Relaxed crystal structures

SbBr3 (P212121), relaxed in r2SCAN+rVV10:
{"group": "P2_12_12_1", "cell": {"a": 10.054, "b": 12.355, "c": 4.313}, "sites": [["Sb", "4a", 0.299, 0.2848, 0.4549], ["Br", "4a", 0.296, 0.1128, 0.7769], ["Br", "4a", 0.1251, 0.3887, 0.7669], ["Br", "4a", 0.4942, 0.3649, 0.7544]]}

NaSbSe2 (P41212), relaxed in r2SCAN+rVV10:
{"group": "P4_12_12", "cell": {"a": 5.909, "c": 11.889}, "sites": [["Na", "4a", 0.2325, 0.2325, 0], ["Sb", "4a", 0.7636, 0.7636, 0], ["Se", "8b", 0.2067, 0.7307, 0.9922]]}

SbAsP2 (P212121), relaxed in r2SCAN+rVV10:
{"group": "P2_12_12_1", "cell": {"a": 7.251, "b": 11.291, "c": 4.652}, "sites": [["Sb", "4a", -0.0179, 0.3722, 0.0562], ["As", "4a", 0.2536, 0.3559, 0.4459], ["P", "4a", 0.4958, 0.3469, 0.1112], ["P", "4a", 0.7236, 0.3452, 0.4264]]}

LaSbN2 (P212121), relaxed in r2SCAN+rVV10:
{"group": "P2_12_12_1", "cell": {"a": 5.396, "b": 4.983, "c": 10.485}, "sites": [["La", "4a", -0.0149, 0.3222, 0.6185], ["Sb", "4a", 0.0381, 0.2096, 0.1502], ["N", "4a", 0.9772, 0.1274, 0.3493], ["N", "4a", 0.9139, 0.332, 0.8383]]}

Ca2SbCl (I41/amd), relaxed in r2SCAN+rVV10:
{"group": "I4_1/amd", "origin": 2, "cell": {"a": 6.112, "c": 12.481}, "sites": [["Ca", "8e", 0, 0.25, 0.12], ["Sb", "4a", 0, 0.75, 0.125], ["Cl", "4b", 0, 0.25, 0.375]]}

Ca2SbAs (P212121), relaxed in r2SCAN:
{"group": "P2_12_12_1", "cell": {"a": 8.191, "b": 6.152, "c": 9.394}, "sites": [["Ca", "4a", 0.0925, 0.2361, 0.6358], ["Ca", "4a", 0.078, 0.2398, 0.1152], ["Sb", "4a", 0.248, 0.4717, 0.375], ["As", "4a", 0.2507, 0.0274, 0.3749]]}

Ba2SbAs (P212121), relaxed in r2SCAN+rVV10:
{"group": "P2_12_12_1", "cell": {"a": 9.031, "b": 6.715, "c": 10.401}, "sites": [["Ba", "4a", 0.0976, 0.2366, 0.641], ["Ba", "4a", 0.073, 0.2421, 0.1097], ["Sb", "4a", 0.2469, 0.4496, 0.3729], ["As", "4a", 0.2504, 0.0458, 0.3734]]}

Ba2SbAs (P212121), relaxed in r2SCAN:
{"group": "P2_12_12_1", "cell": {"a": 9.085, "b": 6.767, "c": 10.45}, "sites": [["Ba", "4a", 0.0976, 0.2367, 0.6408], ["Ba", "4a", 0.0731, 0.2418, 0.1101], ["Sb", "4a", 0.2471, 0.449, 0.3729], ["As", "4a", 0.2508, 0.0474, 0.3731]]}

BaCaSbAs (P212121), relaxed in r2SCAN:
{"group": "P2_12_12_1", "cell": {"a": 8.724, "b": 6.567, "c": 9.691}, "sites": [["Ca", "4a", 0.1044, 0.2404, 0.6372], ["Ba", "4a", 0.0585, 0.2374, 0.1121], ["Sb", "4a", 0.2728, 0.4442, 0.3758], ["As", "4a", 0.2685, 0.0351, 0.3723]]}

Ca2SbI (Pnma), relaxed in r2SCAN:
{"group": "Pnma", "cell": {"a": 7.945, "b": 7.741, "c": 8.903}, "sites": [["Ca", "8d", 0.2133, 0.0119, 0.1311], ["Sb", "4c", 0.3958, 0.25, 0.3766], ["I", "4c", 0.4292, 0.25, 0.8821]]}

NaSbTeSe (P212121), relaxed in r2SCAN+rVV10:
{"group": "P2_12_12_1", "cell": {"a": 6.202, "b": 6.082, "c": 12.306}, "sites": [["Na", "4a", 0.0262, 0.2557, 0.641], ["Sb", "4a", 0.0432, 0.2496, 0.1284], ["Te", "4a", 1.028, 0.2244, 0.3709], ["Se", "4a", 0.9595, 0.2562, 0.8841]]}
